Relaxed surfaces of Ti3SnO8 (Immm)

Miller indices refer to the conventional cell with roughly a = 6.1 Å, b = 6.6 Å, c = 6.7 Å. A slab's termination, or an adsorbate's site, needn't be the most stable one. Unless it was free, the lattice is the bulk crystal's, which may come from another functional.

A (001) slab (32 O, 4 Sn and 12 Ti atoms), relaxed in r2SCAN:
48
Lattice="6.0316 0 0 0 6.5645 0 0 0 27.0851" pbc="T T F"
O 3.016 0 7.211
O 0 0 7.309
Ti 1.55 0 8.292
Ti 4.481 0 8.292
O 1.571 2.03 8.397
O 4.461 2.03 8.397
O 1.571 4.534 8.397
O 4.461 4.534 8.397
Sn 0 3.282 8.718
Ti 3.016 3.282 8.818
O 3.016 0 9.718
O 0 0 9.814
O 3.016 3.282 10.596
O 0 3.282 10.693
Ti 0 0 11.591
Sn 3.016 0 11.736
O 1.444 1.318 11.865
O 4.587 1.318 11.865
O 1.444 5.247 11.865
O 4.587 5.247 11.865
Ti 1.494 3.282 12.035
Ti 4.538 3.282 12.035
O 3.016 3.282 13.125
O 0 3.282 13.218
O 3.016 0 13.867
O 0 0 13.96
Ti 1.522 0 15.05
Ti 4.51 0 15.05
O 1.571 1.964 15.22
O 4.46 1.964 15.22
O 1.571 4.6 15.22
O 4.46 4.6 15.22
Sn 0 3.282 15.349
Ti 3.016 3.282 15.494
O 3.016 0 16.392
O 0 0 16.489
O 3.016 3.282 17.272
O 0 3.282 17.368
Ti 0 0 18.267
Sn 3.016 0 18.367
O 1.445 1.252 18.688
O 4.586 1.252 18.688
O 1.445 5.312 18.688
O 4.586 5.312 18.688
Ti 1.465 3.282 18.793
Ti 4.566 3.282 18.793
O 3.016 3.282 19.776
O 0 3.282 19.874

A (010) slab (32 O, 4 Sn and 12 Ti atoms), relaxed in r2SCAN:
48
Lattice="6.0316 0 0 0 6.5685 0 0 0 27.1683" pbc="T T F"
O 1.424 0 7.214
O 4.607 0 7.214
Ti 0 0 8.256
Sn 3.016 0 8.418
O 0 2.059 8.533
O 3.016 2.084 8.465
O 0 4.51 8.533
O 3.016 4.485 8.465
Ti 1.492 3.284 8.827
Ti 4.54 3.284 8.827
O 1.507 0 9.878
O 4.524 0 9.878
O 1.555 3.284 10.616
O 4.476 3.284 10.616
Ti 1.524 0 11.69
Ti 4.507 0 11.69
O 0 1.25 11.871
O 3.016 1.282 11.903
O 0 5.318 11.871
O 3.016 5.286 11.903
Sn 0 3.284 12.003
Ti 3.016 3.284 12.164
O 1.575 3.284 13.276
O 4.456 3.284 13.276
O 1.44 0 13.892
O 4.591 0 13.892
Ti 0 0 15.004
Sn 3.016 0 15.165
O 0 2.002 15.266
O 3.016 2.034 15.297
O 3.016 4.535 15.297
O 0 4.567 15.266
Ti 1.492 3.284 15.478
Ti 4.54 3.284 15.478
O 1.46 0 16.552
O 4.571 0 16.552
O 1.508 3.284 17.29
O 4.523 3.284 17.29
Ti 1.524 0 18.341
Ti 4.508 0 18.341
O 3.016 1.225 18.635
O 3.016 5.343 18.635
O 0 1.201 18.703
O 0 5.368 18.703
Sn 0 3.284 18.75
Ti 3.016 3.284 18.912
O 1.592 3.284 19.955
O 4.44 3.284 19.955
